Relaxed surfaces of LiCsB2C14 (P2/m)

Miller indices refer to the conventional cell with roughly a = 4.4 Å, b = 5.0 Å, c = 9.9 Å, beta = 93.5°. A slab's termination, or an adsorbate's site, needn't be the most stable one. Unless it was free, the lattice is the bulk crystal's, which may come from another functional.

A (001) slab (8 B, 56 C, 4 Cs and 4 Li atoms), relaxed in r2SCAN:
72
Lattice="6.6706 0 0 0.946 6.6032 0 0 0 36.0865" pbc="T T F"
Cs 6.453 0.251 8.445
C 4.908 0.045 11.231
C 1.132 0.655 11.224
C 2.562 0.895 11.191
B 5.395 1.472 11.231
C 6.876 1.752 11.231
C 3.002 2.279 11.164
C 4.411 2.606 11.17
C 0.649 3.102 11.198
C 2.046 3.346 11.169
C 4.935 3.954 11.164
C 6.368 4.194 11.191
B 2.537 4.768 11.163
C 4.014 5.052 11.169
C 6.808 5.576 11.224
C 1.553 5.903 11.22
C 4.454 6.401 11.198
Li 6.431 0.276 13.124
Li 3.566 3.582 13.08
C 1.283 0.508 15.03
C 2.681 0.754 15.03
C 5.586 1.251 15.032
C 0.328 1.578 15.033
C 3.123 2.104 15.023
B 4.602 2.386 15.023
C 0.768 2.961 15.036
C 2.2 3.201 15.026
C 5.091 3.81 15.023
C 6.49 4.056 15.03
C 2.724 4.552 15.024
C 4.136 4.879 15.026
C 6.931 5.406 15.03
B 1.74 5.688 15.03
C 4.576 6.263 15.036
C 6.008 6.503 15.033
Cs 6.373 0.344 18.048
Cs 3.511 3.645 18.038
C 4.793 0.178 21.064
C 1.013 0.787 21.061
C 2.445 1.027 21.05
B 5.282 1.602 21.063
C 6.76 1.884 21.064
C 2.885 2.41 21.053
C 4.297 2.737 21.055
C 0.532 3.234 21.057
C 1.93 3.48 21.057
C 4.821 4.089 21.053
C 6.253 4.329 21.05
B 2.419 4.904 21.057
C 3.898 5.186 21.057
C 6.694 5.712 21.061
C 1.435 6.039 21.062
C 4.34 6.536 21.057
Li 6.318 0.407 23.007
Li 3.452 3.712 22.962
C 4.949 0.034 24.922
C 1.167 0.642 24.918
C 2.564 0.887 24.889
C 5.472 1.382 24.917
C 6.881 1.709 24.922
C 3.008 2.237 24.855
B 4.489 2.516 24.855
C 0.651 3.093 24.895
C 2.081 3.334 24.862
C 4.976 3.943 24.855
C 6.375 4.191 24.889
C 2.606 4.688 24.867
C 4.022 5.016 24.862
C 6.816 5.539 24.918
B 1.622 5.824 24.924
C 4.462 6.397 24.895
Cs 3.431 3.737 27.642

A (212) slab (12 B, 84 C, 6 Cs and 6 Li atoms), relaxed in r2SCAN with the first 40 atoms held:
108
Lattice="10.905 0 0 -1.8723 10.826 0 0 0 27.5043" pbc="T T F"
C 4.217 1.167 11.695
C 3.907 2.543 11.866
C 6.67 10.79 11.962
C 8.232 1.339 12.133
C 3.291 5.42 12.13
C 2.961 6.822 12.312
C 7.573 4.188 12.498
C 7.285 5.605 12.602
B 2.357 9.639 12.593
C 3.907 0.274 12.755
Li 5.288 4.32 12.833
Cs -1.1 9.733 12.833
C 6.67 8.365 12.911
C 3.291 3.034 13.064
B 6.347 9.827 13.073
C 3.004 4.451 13.168
C 7.616 1.817 13.354
C 7.285 3.219 13.536
C 2.345 7.3 13.533
C 2.035 8.675 13.704
C 6.67 6.097 13.8
C 3.291 0.727 13.968
C 6.359 7.472 13.972
C 2.961 2.129 14.15
C 5.701 10.321 14.336
C 7.285 0.912 14.44
B 2.357 4.946 14.431
C 2.035 6.407 14.593
C 6.67 3.672 14.75
Cs 9.805 5.04 14.671
Li 3.416 10.453 14.671
B 6.347 5.134 14.911
C 1.419 9.167 14.902
C 1.131 10.584 15.006
C 5.744 7.95 15.192
C 2.345 2.607 15.371
C 5.413 9.352 15.375
C 2.035 3.982 15.543
C 6.67 1.404 15.638
C 6.359 2.779 15.81
Li 8.027 0.814 7.816
Cs 0.792 10.73 8.017
C 6.003 0.528 8.481
C 8.033 10.364 8.456
C 4.884 5.254 8.743
B 8.185 8.949 8.708
C 9.171 2.76 8.82
C 5.115 4.01 8.752
C 3.967 10.005 9.031
C 8.853 3.973 9.084
B 4.087 8.562 9.121
C 5.299 1.408 9.393
C 5.003 2.84 9.459
C 9.424 0.23 9.606
C 8.083 7.796 9.62
C 9.081 1.698 9.791
C 4.27 5.925 9.828
C 8.418 4.919 9.983
C 3.926 7.325 9.974
C 8.102 6.354 10.232
C 3.234 10.093 10.348
C 4.814 0.655 10.525
Cs 0.85 3.862 10.53
B 4.28 3.485 10.734
C 7.534 8.746 10.675
C 7.259 10.213 10.761
C 3.946 4.989 10.906
C 8.529 2.239 11.034
B 8.182 3.754 11.168
C 3.268 7.731 11.212
Li 5.246 9.096 11.155
C 2.954 9.119 11.333
C 7.575 6.532 11.543
C 7.248 7.887 11.764
C 1.456 6.885 15.74
C 1.13 8.24 15.962
C 5.75 5.653 16.172
B 2.394 0.192 16.336
Li 3.459 5.676 16.349
C 5.437 7.041 16.292
C 2.048 1.707 16.47
C 4.758 9.783 16.599
C 1.445 4.559 16.743
B 6.296 0.461 16.771
C 1.17 6.026 16.829
Cs 9.726 0.085 16.974
C 5.763 3.292 16.98
C 5.47 4.679 17.157
C 0.602 8.418 17.272
C 4.778 7.448 17.531
C 0.286 9.854 17.521
C 1.495 2.248 17.713
C 4.434 8.847 17.676
C 1.153 3.716 17.898
C 0.621 6.976 17.885
C 5.573 1.106 18.045
C 5.277 2.538 18.111
B 4.617 6.21 18.383
C -0.149 10.8 18.42
C 4.737 4.768 18.474
C 1.406 1.186 18.685
B 0.519 5.823 18.797
C 3.82 9.519 18.761
C 3.589 10.762 18.752
C 4.574 3.418 19.023
C 0.671 4.409 19.048
Cs 7.912 4.042 19.487
Li 2.549 3.132 19.689

A (11-1) slab (16 B, 112 C, 8 Cs and 8 Li atoms), relaxed in r2SCAN:
144
Lattice="10.6595 0 0 3.3341 12.9179 0 0 0 29.1208" pbc="T T F"
Cs 5.419 5.261 7.839
C 11.019 11.346 8.258
C 9.05 5.04 8.419
Li 3.625 12.664 8.611
C 10.819 10.189 8.694
C 8.973 3.845 8.758
C 1.722 1.222 8.993
Li 1.734 6.321 8.984
C 3.425 7.66 8.985
C 10.074 7.55 9.128
B 11.606 12.417 9.135
C 8.719 0.876 9.166
C 2.148 2.375 9.201
C 3.821 8.826 9.206
Cs 7.619 9.755 9.233
B 9.722 6.114 9.269
C 2.921 4.732 9.661
C 4.584 11.185 9.659
C 9.321 3.162 9.926
C 11.081 9.589 9.936
C 2.741 3.376 9.965
C 4.409 9.829 9.969
C 9.146 1.748 10.12
C 10.737 8.222 10.154
B 2.168 0.543 10.389
B 3.849 7.004 10.403
C 11.925 11.85 10.621
C 5.243 11.977 10.649
C 10.119 5.436 10.653
C 3.561 5.523 10.658
C 9.892 4.054 10.915
C 11.662 10.482 10.896
Cs 6.073 1.243 11.24
C 3.119 2.775 11.235
C 4.823 9.22 11.227
C 9.389 1.138 11.409
C 11.032 7.602 11.41
C 2.849 1.376 11.479
C 4.556 7.827 11.473
C 10.736 6.238 11.681
C 12.467 12.684 11.659
C 3.946 5.001 11.94
C 5.638 11.452 11.928
C 10.232 3.501 12.184
C 3.706 3.625 12.201
C 11.953 9.94 12.181
C 5.414 10.072 12.189
B 11.675 8.477 12.448
B 9.934 2.051 12.469
C 3.166 0.752 12.75
C 4.855 7.21 12.746
Li 1.639 2.513 13.012
C 11.078 5.697 12.988
C 4.538 5.818 12.979
Li 3.35 8.97 13.021
C 12.739 12.156 12.994
C 6.227 12.27 12.973
C 10.804 4.295 13.222
C 12.467 10.753 13.231
B 4.034 3.022 13.534
B 5.727 9.474 13.527
C 10.23 1.46 13.818
C 3.741 1.566 13.794
C 11.974 7.896 13.798
C 5.417 8.023 13.791
C 9.958 0.083 14.04
C 11.66 6.532 14.032
C 4.828 5.29 14.295
C 6.539 11.735 14.286
C 11.059 3.686 14.508
C 12.725 10.144 14.514
C 4.603 3.892 14.607
Cs 7.939 4.345 14.556
Cs 9.388 9.692 14.565
C 6.269 10.35 14.613
C 10.789 2.302 14.835
C 12.5 8.746 14.825
C 4.036 1.036 15.081
C 5.668 7.505 15.089
C 11.91 6.014 15.33
C 5.354 6.14 15.323
C 13.586 12.471 15.327
C 7.098 12.576 15.303
B 11.601 4.563 15.594
B 13.294 11.015 15.587
C 4.861 3.284 15.89
C 6.523 9.742 15.899
C 11.101 1.766 16.148
C 4.588 1.881 16.127
Li 3.318 5.067 16.1
C 2.13 8.218 16.141
C 6.25 8.339 16.133
Li 5.029 11.523 16.108
C 0.168 0.367 16.371
C 1.814 6.827 16.375
B 5.653 5.56 16.673
B 7.393 11.986 16.651
C 1.254 3.964 16.932
C 5.375 4.096 16.94
C 2.962 10.412 16.92
C 7.095 10.535 16.936
C 1.031 2.584 17.193
C 2.722 9.035 17.181
C 6.592 7.798 17.44
C 4.861 1.353 17.462
C 2.112 6.21 17.648
C 3.819 12.661 17.642
C 6.296 6.435 17.711
C 7.939 12.898 17.712
C 1.845 4.816 17.894
C 3.549 11.262 17.886
Cs 11.255 12.793 17.881
C 5.665 3.555 18.225
C 7.436 9.983 18.206
C 1.426 2.059 18.472
C 5.403 2.187 18.5
C 3.107 8.513 18.463
C 7.209 8.601 18.468
B 1.166 0.576 18.731
B 2.819 7.032 18.718
C 6.591 5.815 18.967
C 8.181 12.288 19.001
C 2.259 4.207 19.152
C 6.247 4.448 19.185
C 3.927 10.661 19.156
C 8.007 10.875 19.195
C 2.084 2.852 19.461
C 3.747 9.305 19.46
Cs 9.709 4.282 19.887
C 2.848 5.211 19.915
B 7.605 7.923 19.852
C 4.521 11.661 19.919
C 5.275 0.243 19.955
B 5.721 1.619 19.986
C 7.254 6.486 19.993
C 3.243 6.376 20.135
Li 4.934 7.716 20.137
C 4.946 12.815 20.128
C 6.508 3.848 20.427
C 8.355 10.191 20.363
Li 3.043 1.372 20.51
C 8.277 8.997 20.702
C 6.308 2.69 20.863
Cs 11.909 8.776 21.282

A (111) slab (16 B, 112 C, 8 Cs and 8 Li atoms), relaxed in r2SCAN with the first 54 atoms held:
144
Lattice="10.905 0 0 -3.7445 12.8049 0 0 0 28.8124" pbc="T T F"
C 0.125 1.582 12.288
C -1.748 7.985 12.288
C 5.779 4.94 12.384
C 3.907 11.342 12.384
C 0.455 0.187 12.516
C -1.417 6.59 12.516
B 6.101 3.493 12.649
B 4.229 9.896 12.649
Cs 2.644 3.652 12.852
Cs 0.772 10.055 12.852
B -0.813 3.811 13.055
B -2.685 10.213 13.055
C 6.705 0.714 13.188
C 4.833 7.117 13.188
C -0.491 2.364 13.32
C -2.363 8.767 13.32
C 5.164 5.722 13.417
C 3.291 12.124 13.417
C -1.748 6.034 13.816
C -3.62 12.437 13.816
C 5.779 2.89 13.99
C 3.907 9.292 13.99
C 9.445 4.647 14.123
C 7.573 11.05 14.123
C 6.089 1.523 14.221
C 4.217 7.925 14.221
Li 7.16 4.869 14.406
Li 5.288 11.272 14.406
C 10.104 1.814 14.592
C 8.232 8.216 14.592
C 4.876 5.091 14.69
C 3.004 11.494 14.69
C 10.414 0.447 14.822
C 8.542 6.849 14.822
C 5.164 3.704 14.997
C 3.291 10.107 14.997
C 9.157 4.017 15.396
C 7.285 10.42 15.396
C 5.779 0.972 15.493
C 3.907 7.374 15.493
C 9.488 2.622 15.624
C 7.616 9.025 15.624
B 4.229 5.928 15.757
B 2.357 12.33 15.757
Cs 0.772 6.087 15.96
Cs -1.1 12.489 15.96
B 8.22 6.246 16.163
B 6.347 12.648 16.163
C 4.833 3.149 16.297
C 2.961 9.551 16.297
C 8.542 4.799 16.428
C 6.67 11.202 16.428
C 5.164 1.754 16.525
C 3.291 8.156 16.525
Li 0.417 0.044 8.028
Cs 2.799 7.427 8.164
C 1.2 2.01 8.449
C 8.776 0.05 8.528
Cs 4.422 0.945 8.462
C 6.61 6.437 8.495
C 1.023 3.224 8.688
C -0.092 8.627 8.727
C -0.674 9.723 8.735
C 6.827 5.281 8.883
C 5.152 11.678 8.945
C -1.834 11.922 9.131
C 5.681 8.946 9.288
B 8.059 1.076 9.4
C 7.568 2.446 9.372
C 0.483 5.611 9.364
B 6.054 7.515 9.396
C 0.557 4.234 9.523
C -1.424 10.636 9.475
B 0.977 1.362 9.897
B -0.559 7.841 10.002
C 6.629 4.621 10.095
C 4.841 11.042 10.156
C -2.426 12.706 10.155
C 6.966 3.237 10.312
C -0.215 6.392 10.294
C 5.125 9.656 10.34
C 7.674 0.464 10.841
C 0.142 3.609 10.778
C 5.753 6.861 10.824
C -1.745 10.005 10.758
C 0.402 2.211 11.013
C -1.404 8.625 11.024
C 6.058 5.491 11.098
C 4.23 11.908 11.118
Li 9.03 2.449 11.249
Li 7.177 8.797 11.183
C -0.719 5.816 11.512
C -2.699 12.189 11.469
C 6.701 2.614 11.594
C 4.848 9.024 11.6
C -0.469 4.439 11.743
C -2.389 10.825 11.72
C 7.022 1.257 11.861
C 5.142 7.656 11.865
C 7.306 8.485 16.947
C 9.171 2.08 16.952
C 3.933 5.317 17.092
C 2.013 11.702 17.069
C 9.492 0.722 17.219
C 7.601 7.117 17.212
C 4.243 3.952 17.344
C 2.263 10.325 17.301
Li 7.163 0.888 17.563
Li 5.271 7.344 17.629
C 8.219 4.234 17.695
C 6.391 10.65 17.714
C 4.886 1.125 17.799
C 2.948 7.516 17.789
C 8.52 2.872 17.971
C 6.696 9.28 17.988
C 1.402 12.532 18.034
C 3.289 6.136 18.054
C 9.227 0.099 18.5
C 7.323 6.485 18.473
C 1.758 9.749 18.518
C 3.97 3.435 18.657
C 7.607 5.099 18.656
C 5.819 11.521 18.718
B 2.103 8.3 18.811
B 4.312 1.974 18.916
C 2.968 5.505 19.337
C 0.986 11.907 19.289
C 8.626 0.89 19.441
B 8.134 2.26 19.412
B 6.395 8.626 19.417
C 1.061 10.53 19.448
C 6.768 7.195 19.524
C 3.377 4.219 19.681
C 7.297 4.463 19.867
C 5.621 10.861 19.929
C 4.265 0.112 20.125
C 2.218 6.418 20.077
C 1.636 7.514 20.085
C 7.417 3.286 20.284
C 5.838 9.704 20.317
C 4.089 1.326 20.363
Cs 0.866 2.391 20.35
Cs -1.256 8.714 20.648
Li 4.872 3.292 20.784

A (111) slab (16 B, 112 C, 8 Cs and 8 Li atoms), relaxed in r2SCAN with the first 54 atoms held:
144
Lattice="10.905 0 0 -3.7445 12.8049 0 0 0 28.8124" pbc="T T F"
C 0.125 1.582 12.288
C -1.748 7.985 12.288
C 5.779 4.94 12.384
C 3.907 11.342 12.384
C 0.455 0.187 12.516
C -1.417 6.59 12.516
B 6.101 3.493 12.649
B 4.229 9.896 12.649
Cs 2.644 3.652 12.852
Cs 0.772 10.055 12.852
B -0.813 3.811 13.055
B -2.685 10.213 13.055
C 6.705 0.714 13.188
C 4.833 7.117 13.188
C -0.491 2.364 13.32
C -2.363 8.767 13.32
C 5.164 5.722 13.417
C 3.291 12.124 13.417
C -1.748 6.034 13.816
C -3.62 12.437 13.816
C 5.779 2.89 13.99
C 3.907 9.292 13.99
C 9.445 4.647 14.123
C 7.573 11.05 14.123
C 6.089 1.523 14.221
C 4.217 7.925 14.221
Li 7.16 4.869 14.406
Li 5.288 11.272 14.406
C 10.104 1.814 14.592
C 8.232 8.216 14.592
C 4.876 5.091 14.69
C 3.004 11.494 14.69
C 10.414 0.447 14.822
C 8.542 6.849 14.822
C 5.164 3.704 14.997
C 3.291 10.107 14.997
C 9.157 4.017 15.396
C 7.285 10.42 15.396
C 5.779 0.972 15.493
C 3.907 7.374 15.493
C 9.488 2.622 15.624
C 7.616 9.025 15.624
B 4.229 5.928 15.757
B 2.357 12.33 15.757
Cs 0.772 6.087 15.96
Cs -1.1 12.489 15.96
B 8.22 6.246 16.163
B 6.347 12.648 16.163
C 4.833 3.149 16.297
C 2.961 9.551 16.297
C 8.542 4.799 16.428
C 6.67 11.202 16.428
C 5.164 1.754 16.525
C 3.291 8.156 16.525
Li 0.438 0.06 8.016
Cs 2.771 7.388 8.075
C 8.753 0.077 8.529
Cs 4.453 0.971 8.472
C 1.217 2.014 8.453
C 6.549 6.403 8.464
C 1.034 3.226 8.694
C -0.096 8.626 8.725
C -0.679 9.721 8.735
C 6.772 5.25 8.865
C 5.134 11.715 8.953
C -1.836 11.922 9.13
C 7.542 2.478 9.323
C 5.647 8.907 9.297
B 8.029 1.098 9.412
C 0.468 5.61 9.353
B 6.017 7.483 9.376
C 0.56 4.235 9.526
C -1.429 10.634 9.474
B 0.981 1.365 9.898
B -0.566 7.84 9.998
C 6.593 4.609 10.092
C 4.841 11.045 10.147
C -2.426 12.707 10.155
C 6.944 3.232 10.306
C -0.226 6.389 10.288
C 5.117 9.653 10.328
C 7.666 0.466 10.837
C 0.142 3.609 10.78
C 5.734 6.852 10.82
C -1.748 10.005 10.758
C 0.402 2.212 11.014
C -1.407 8.625 11.023
C 6.041 5.487 11.095
C 4.227 11.908 11.116
Li 9.012 2.458 11.22
Li 7.171 8.782 11.16
C -0.724 5.815 11.509
C -2.698 12.189 11.469
C 6.698 2.615 11.591
C 4.841 9.023 11.597
C -0.472 4.438 11.742
C -2.389 10.825 11.721
C 7.018 1.256 11.862
C 5.134 7.656 11.86
C 9.175 2.08 16.951
C 7.314 8.485 16.952
C 3.933 5.316 17.092
C 2.016 11.703 17.07
C 9.495 0.721 17.222
C 7.607 7.118 17.215
C 4.242 3.952 17.344
C 2.267 10.326 17.303
Li 7.181 0.878 17.592
C 8.221 4.233 17.696
Li 5.277 7.359 17.653
C 6.407 10.654 17.718
C 4.886 1.124 17.799
C 2.95 7.516 17.789
C 8.527 2.871 17.975
C 6.715 9.289 17.993
C 1.402 12.532 18.033
C 3.291 6.137 18.055
C 9.249 0.104 18.506
C 7.332 6.488 18.484
C 1.769 9.752 18.524
C 3.969 3.434 18.658
C 7.607 5.096 18.666
C 5.855 11.532 18.72
B 2.109 8.302 18.814
B 4.307 1.972 18.914
C 2.972 5.507 19.338
C 0.984 11.906 19.287
B 8.164 2.238 19.401
B 6.432 8.658 19.437
C 8.651 0.859 19.49
C 6.801 7.234 19.516
C 1.075 10.532 19.46
C 3.38 4.219 19.682
C 7.315 4.427 19.859
C 5.677 10.891 19.947
C 4.254 0.11 20.118
C 2.223 6.421 20.078
C 1.64 7.516 20.087
Cs 0.835 2.365 20.34
C 7.441 3.259 20.283
C 5.9 9.738 20.349
C 4.072 1.322 20.36
Cs -1.228 8.753 20.737
Li 4.85 3.276 20.796

A (111) slab (8 B, 56 C, 4 Cs and 4 Li atoms), relaxed in r2SCAN with the first 27 atoms held:
72
Lattice="6.6706 0 0 3.0607 10.4667 0 0 0 28.6269" pbc="T T F"
C 5.187 0.564 12.288
C 3.552 6.933 12.384
C 6.619 0.49 12.516
B 5.03 6.837 12.649
Cs 3.908 3.563 12.852
B 2.785 0.289 13.055
C 7.867 6.636 13.188
C 4.263 0.192 13.32
C 2.628 6.562 13.417
C 0.388 0.016 13.816
C 5.519 6.358 13.99
C 4.861 10.37 14.123
C 6.918 6.272 14.221
Li 4.007 8.239 14.406
C 7.766 10.207 14.592
C 3.152 6.109 14.69
C 9.165 10.121 14.822
C 4.564 5.996 14.997
C 5.385 9.917 15.396
C 7.36 5.82 15.493
C 6.817 9.843 15.624
B 2.168 5.723 15.757
Cs 1.045 2.449 15.96
B 2.983 9.642 16.163
C 5.005 5.522 16.297
C 4.462 9.545 16.428
C 6.437 5.448 16.525
Li 6.738 0.349 8.009
C 5.096 1.676 8.422
C 9.045 8.42 8.532
C 3.864 1.673 8.628
Cs 6.924 4.532 8.576
C 3.532 8.213 8.95
C 1.393 1.517 9.102
C 6.385 8.008 9.309
C 2.752 1.47 9.434
B 7.854 8.024 9.421
B 5.639 1.322 9.89
C 0.471 1.248 10.15
C 4.1 7.741 10.139
C 5.519 7.635 10.322
C 3.244 1.09 10.754
C 8.375 7.488 10.833
C 4.661 1.003 11.008
C 3.099 7.395 11.112
Li 6.878 9.323 11.246
C 0.883 0.844 11.47
C 6.039 7.175 11.59
C 2.276 0.761 11.729
C 7.435 7.088 11.86
C 7.25 9.405 16.952
C 2.67 5.227 17.076
C 8.643 9.315 17.217
C 4.064 5.073 17.295
Li 7.799 7.119 17.691
C 4.915 9.141 17.715
C 6.956 4.934 17.786
C 1.702 4.809 18.022
C 6.309 9.059 17.992
C 4.489 4.428 18.503
C 9.173 8.935 18.505
C 3.917 8.865 18.716
B 5.966 4.341 18.799
C 2.205 4.096 19.205
C 3.556 3.893 19.381
B 6.819 8.636 19.451
C 8.283 8.66 19.513
C 1.119 3.641 19.942
C 4.48 8.529 19.947
C 6.556 3.569 20.027
C 5.642 8.425 20.371
Cs 4.498 1.262 20.849

A (012) slab (6 B, 42 C, 3 Cs and 3 Li atoms), relaxed in r2SCAN with the first 26 atoms held:
54
Lattice="4.3696 0 0 0.3029 14.0961 0 0 0 29.5589" pbc="T T F"
C 0.626 11.234 12.516
C 3.562 11.218 12.502
B 1.563 5.871 12.624
C 3.066 5.874 12.622
C 1.304 12.148 13.414
B 2.807 12.15 13.411
C 0.807 6.804 13.533
C 3.743 6.788 13.52
C 0.626 13.066 14.307
C 3.562 13.08 14.323
C 1.538 7.672 14.387
C 2.986 7.669 14.391
Cs 4.218 3.765 14.779
Li 4.37 10.813 14.779
C 0.807 8.546 15.236
C 1.383 13.957 15.168
C 2.832 13.954 15.172
C 3.743 8.56 15.252
C 0.324 0.742 16.039
C 3.26 0.726 16.025
B 1.563 9.476 16.148
C 3.066 9.478 16.145
C 1.001 1.656 16.937
B 2.504 1.658 16.934
C 3.743 10.392 17.043
C 0.807 10.408 17.057
C 0.788 1.366 7.982
C 4.004 1.771 8.249
B 1.565 2.328 8.962
C 3.064 2.421 9.013
C 0.813 3.223 9.969
C 3.751 3.26 9.977
Cs 4.424 13.845 10.622
C 1.537 4.073 10.849
C 2.993 4.095 10.867
C 0.808 4.944 11.703
C 3.747 4.969 11.724
C 1.4 10.282 11.732
Li 0.796 8.218 11.813
C 2.664 10.448 11.807
Li 3.573 13.408 17.745
C 0.319 2.561 17.835
C 1.705 11.178 17.752
C 2.97 11.344 17.827
C 3.259 2.586 17.856
C 1.074 3.435 18.692
C 2.53 3.457 18.71
Cs 4.315 7.781 18.937
C 0.316 4.27 19.581
C 3.254 4.307 19.59
C 1.003 5.109 20.546
B 2.502 5.202 20.597
C 4.432 5.759 21.31
C 3.279 6.164 21.577

A (012) slab (6 B, 42 C, 3 Cs and 3 Li atoms), relaxed in r2SCAN with the first 26 atoms held:
54
Lattice="4.3696 0 0 0.3029 14.0961 0 0 0 29.5589" pbc="T T F"
C 0.626 11.234 12.516
C 3.562 11.218 12.502
B 1.563 5.871 12.624
C 3.066 5.874 12.622
C 1.304 12.148 13.414
B 2.807 12.15 13.411
C 0.807 6.804 13.533
C 3.743 6.788 13.52
C 0.626 13.066 14.307
C 3.562 13.08 14.323
C 1.538 7.672 14.387
C 2.986 7.669 14.391
Cs 4.218 3.765 14.779
Li 4.37 10.813 14.779
C 0.807 8.546 15.236
C 1.383 13.957 15.168
C 2.832 13.954 15.172
C 3.743 8.56 15.252
C 0.324 0.742 16.039
C 3.26 0.726 16.025
B 1.563 9.476 16.148
C 3.066 9.478 16.145
C 1.001 1.656 16.937
B 2.504 1.658 16.934
C 3.743 10.392 17.043
C 0.807 10.408 17.057
C 0.79 1.353 7.99
C 4.008 1.765 8.252
B 1.566 2.322 8.967
C 3.067 2.418 9.015
C 0.815 3.219 9.973
C 3.753 3.258 9.979
Cs 4.405 13.826 10.623
C 1.538 4.071 10.851
C 2.994 4.093 10.869
C 0.808 4.943 11.704
C 3.748 4.968 11.725
C 1.402 10.28 11.737
Li 0.661 8.252 11.835
C 2.67 10.436 11.804
Li 3.708 13.374 17.724
C 0.319 2.562 17.834
C 1.699 11.19 17.755
C 2.967 11.346 17.822
C 3.259 2.587 17.855
C 1.073 3.437 18.69
C 2.528 3.459 18.708
Cs 4.334 7.8 18.936
C 0.314 4.272 19.579
C 3.252 4.311 19.586
C 0.999 5.111 20.544
B 2.501 5.208 20.592
C 4.428 5.765 21.307
C 3.276 6.176 21.568

A (21-1) slab (12 B, 84 C, 6 Cs and 6 Li atoms), relaxed in r2SCAN with the first 40 atoms held:
108
Lattice="10.9867 0 0 4.7449 10.0034 0 0 0 28.2441" pbc="T T F"
B 7.479 1.094 12.139
Cs 12.785 4.137 12.234
C 5.609 7.211 12.156
C 8.974 1.062 12.311
B 7.104 7.18 12.329
C 0.812 1.005 12.645
C 9.983 7.12 12.627
C 2.257 0.983 12.755
C 11.42 7.092 12.827
C 5.176 0.918 13.149
C 3.374 7.044 13.11
Li 12.845 8.965 13.221
C 6.584 0.883 13.332
C 4.782 7.009 13.293
C 9.525 0.835 13.615
C 7.702 6.945 13.687
C 10.963 0.807 13.815
C 9.147 6.922 13.797
B 2.854 0.748 14.113
C 11.971 6.865 14.131
Cs 8.16 3.791 14.208
C 4.349 0.716 14.286
B 13.467 6.834 14.303
C 7.174 0.659 14.619
C 5.358 6.774 14.601
C 8.619 0.637 14.729
C 6.796 6.746 14.801
C 0.552 0.572 15.124
C 9.736 6.698 15.085
Li 8.221 8.619 15.196
C 1.96 0.537 15.306
C 11.144 6.663 15.267
C 4.9 0.489 15.59
C 14.064 6.599 15.662
C 6.338 0.461 15.79
C 4.523 6.576 15.772
B 9.217 0.402 16.088
C 7.347 6.519 16.105
Cs 3.536 3.445 16.183
B 8.842 6.488 16.278
Cs 2.274 4.432 7.86
Li 12.388 9.588 8.001
C 7.329 1.627 8.253
B 5.964 1.779 8.459
C 11.361 1.957 8.828
C 8.255 7.878 8.795
C 10.145 1.726 8.968
B 4.627 7.904 8.977
Cs 8.3 4.569 9.084
C 9.474 7.819 9.061
C 12.806 7.852 9.068
C 3.479 1.941 9.278
C 4.838 1.747 9.406
C 14.147 7.709 9.362
C 7.748 1.45 9.646
C 5.861 7.649 9.718
C 7.306 7.661 9.825
C 9.16 1.454 9.911
B 1.133 1.599 10.143
C 10.305 7.568 10.134
C 2.637 1.594 10.342
B 11.829 7.551 10.258
C 5.45 1.403 10.697
C 3.624 7.38 10.715
C 6.869 1.325 10.788
C 5.037 7.37 10.909
C 7.975 7.406 11.108
C 9.801 1.25 11.192
Li 6.499 9.418 11.178
C 11.216 1.251 11.341
C 9.406 7.359 11.289
C 3.163 1.235 11.649
C 12.322 7.288 11.68
C 4.596 1.189 11.843
C 13.757 7.244 11.837
C 10.707 0.377 16.257
C 11.748 6.439 16.482
C 2.562 0.306 16.561
C 3.993 0.258 16.711
C 13.144 6.41 16.756
C 6.913 0.202 17.112
C 5.058 6.347 17.133
Li 14.607 8.282 17.245
C 8.325 0.187 17.274
C 6.528 6.32 17.282
C 0.275 0.184 17.566
C 9.557 6.244 17.601
C 10.982 6.241 17.631
C 1.695 0.119 17.697
B 9.294 9.952 18.091
C 13.379 6.18 18.172
C 10.788 9.954 18.246
B 3.98 6.118 18.411
C 7.245 6.086 18.591
C 13.803 10 18.56
C 10.449 0.067 18.732
C 11.937 6.086 18.742
C 8.726 6.068 18.756
C 7.205 9.849 18.813
C 8.329 9.61 19.31
C 4.991 5.902 19.52
C 11.521 9.709 19.451
C 12.763 9.849 19.491
C 6.236 5.907 19.556
C 9.696 5.94 19.848
C 10.968 5.949 19.779
Li 9.891 8.262 19.817
Cs 9.926 2.543 20.494
